Relaxed structures: Zn0.0625Cd0.9375Te/In0.5Al0.5Sb on Zn0.0625Cd0.9375Te(110)

Each layer is strained to the substrate's lattice, and an alloy is one quasirandom cell.

Bulk Zn0.0625Cd0.9375Te, strained in its (110) plane (Zn0.0625Cd0.9375Te), relaxed in r2SCAN+rVV10:
{"group": "P-4m2", "cell": {"a": 9.192, "c": 13.0}, "sites": [["Cd", "1a", 0, 0, 0], ["Cd", "1b", 0.5, 0.5, 0], ["Cd", "1d", 0, 0, 0.5], ["Cd", "2g", 0, 0.5, 0.0007], ["Cd", "2g", 0, 0.5, 0.4991], ["Cd", "8l", 0.2518, 0.253, 0.2526], ["Te", "4j", 0, 0.2502, 0.6248], ["Te", "4j", 0, 0.2508, 0.1274], ["Te", "4k", 0.2499, 0.5, 0.8749], ["Te", "4k", 0.2616, 0.5, 0.3825], ["Zn", "1c", 0.5, 0.5, 0.5]]}

Bulk In0.5Al0.5Sb, strained in its (110) plane (8 Al, 8 In and 16 Sb atoms), relaxed in r2SCAN+rVV10:
32
Lattice="9.1924 0 0 0 13 0 0 0 8.83" pbc="T T T"
Sb 6.893 4.794 1.011
Sb 2.394 11.392 1.013
Sb 2.296 4.893 1.105
In 4.626 6.522 1.073
In 9.16 6.524 1.069
Sb 6.797 11.297 1.104
Al 4.625 12.933 1.073
In 9.163 12.933 1.074
Sb 4.598 1.447 3.31
In 2.331 3.185 3.346
In 6.864 3.182 3.342
Sb 9.095 8.241 3.311
In 2.327 9.77 3.342
Al 6.866 9.774 3.342
Sb 0.002 1.545 3.404
Sb 4.695 8.144 3.403
Sb 2.395 4.994 5.521
Sb 6.893 11.394 5.521
Al 4.622 12.939 5.546
Sb 6.796 4.894 5.612
Al 4.626 6.532 5.552
In 9.163 6.524 5.551
Sb 2.296 11.488 5.611
Al 9.164 12.948 5.55
Sb 9.097 1.643 7.633
Sb 4.598 8.243 7.634
Sb 4.692 1.545 7.724
In 2.327 3.185 7.694
Al 6.864 3.191 7.694
Sb 0.002 8.34 7.724
Al 2.326 9.787 7.695
Al 6.87 9.779 7.698

A superlattice of the two layers (16 Al, 30 Cd, 16 In, 32 Sb, 32 Te and 2 Zn atoms), relaxed in r2SCAN:
128
Lattice="9.1924 0 0 0 13 0 0 0 36.0434" pbc="T T T"
Zn 9.165 0 1.001
Cd 4.595 6.545 0.979
Cd 9.187 6.531 1.005
Cd 4.601 12.991 0.995
Te 6.888 4.779 1.055
Te 2.195 11.39 1.076
Te 6.983 11.359 1.062
Te 2.298 4.841 1.159
Te 9.189 1.402 3.289
Te 4.588 1.496 3.397
Cd 2.265 3.103 3.396
Cd 6.916 3.093 3.356
Te 4.595 8.025 3.406
Te 9.183 7.996 3.436
Cd 2.276 9.649 3.354
Cd 6.905 9.65 3.362
Te 2.287 4.724 5.713
Te 6.896 4.721 5.673
Cd 4.592 6.382 5.715
Cd 9.187 6.372 5.739
Te 2.292 11.264 5.673
Te 6.891 11.269 5.677
Cd 4.59 12.894 5.716
Cd 9.189 12.903 5.7
Te 4.594 1.501 8.028
Cd 2.27 3.101 8.027
Cd 6.915 3.105 7.997
Te 4.594 8.049 8.007
Te 9.187 8.019 8.022
Cd 2.279 9.677 8.006
Cd 6.906 9.682 8.012
Te 9.187 1.416 8.097
Te 2.3 4.768 10.299
Te 6.889 4.762 10.281
Cd 4.597 6.409 10.303
Cd 9.188 6.394 10.325
Te 2.187 11.361 10.282
Te 6.996 11.355 10.297
Cd 4.594 12.878 10.341
Zn 9.183 12.882 10.278
Te 9.191 1.41 12.46
Cd 2.273 3.092 12.563
Cd 6.92 3.096 12.555
Te 9.191 8.012 12.628
Te 4.597 8.056 12.592
Cd 2.277 9.677 12.555
Cd 6.914 9.681 12.582
Te 4.598 1.494 12.657
Te 2.301 4.709 14.879
Te 6.897 4.714 14.873
Cd 0.004 6.356 14.923
Cd 4.597 6.362 14.869
Te 2.296 11.254 14.891
Te 6.9 11.252 14.927
Cd 0.001 12.885 14.855
Cd 4.598 12.868 14.971
Te 0.003 1.521 17.187
Te 4.605 8.031 17.177
Te 9.191 8.077 17.182
Te 4.607 1.478 17.339
Cd 2.302 3.206 17.289
Cd 6.902 3.202 17.275
Cd 2.321 9.733 17.288
Cd 6.88 9.748 17.34
Sb 2.298 4.927 19.466
Sb 6.898 4.885 19.477
Sb 2.404 11.47 19.459
In 4.616 6.518 19.61
In 9.176 6.529 19.586
Sb 6.79 11.414 19.573
Al 4.607 12.992 19.57
In 9.186 12.951 19.604
Sb 4.597 1.567 21.748
Sb 9.104 8.375 21.711
Sb 0.006 1.677 21.841
In 2.339 3.307 21.761
In 6.861 3.295 21.797
Sb 4.693 8.269 21.832
In 2.334 9.896 21.793
Al 6.866 9.899 21.783
Sb 2.397 5.108 23.943
Al 4.625 0.044 23.969
Al 9.165 0.058 23.978
Al 4.628 6.646 23.978
In 9.166 6.639 23.951
Sb 6.896 11.5 23.967
Sb 6.799 5.011 24.059
Sb 2.298 11.602 24.062
Sb 4.696 1.658 26.131
Sb 9.098 1.747 26.064
In 2.327 3.289 26.114
Al 6.869 3.299 26.131
Sb 0.004 8.447 26.132
Sb 4.6 8.355 26.062
Al 2.327 9.895 26.135
Al 6.873 9.887 26.134
Al 4.626 0.042 28.299
In 9.168 0.039 28.342
Sb 6.895 4.897 28.279
In 4.626 6.62 28.321
In 9.161 6.627 28.303
Sb 2.398 11.497 28.282
Sb 2.296 4.996 28.357
Sb 6.798 11.409 28.36
Sb 4.598 1.555 30.522
Sb 9.097 8.353 30.537
In 2.338 3.3 30.61
In 6.864 3.287 30.612
In 2.336 9.867 30.608
Al 6.864 9.875 30.587
Sb 0.007 1.658 30.673
Sb 4.701 8.235 30.654
Al 4.626 0.049 32.745
Al 9.165 0.054 32.815
Sb 2.388 5.126 32.786
Al 4.634 6.664 32.836
In 9.16 6.651 32.781
Sb 6.896 11.502 32.754
Sb 6.811 5.012 32.88
Sb 2.3 11.599 32.871
Sb 4.696 1.696 34.849
In 2.287 3.207 34.856
Al 6.895 3.251 34.909
Sb 4.598 8.374 34.916
Al 6.904 9.847 34.888
Al 2.291 9.86 34.918
Sb 9.087 1.641 34.978
Sb 0.002 8.402 34.987
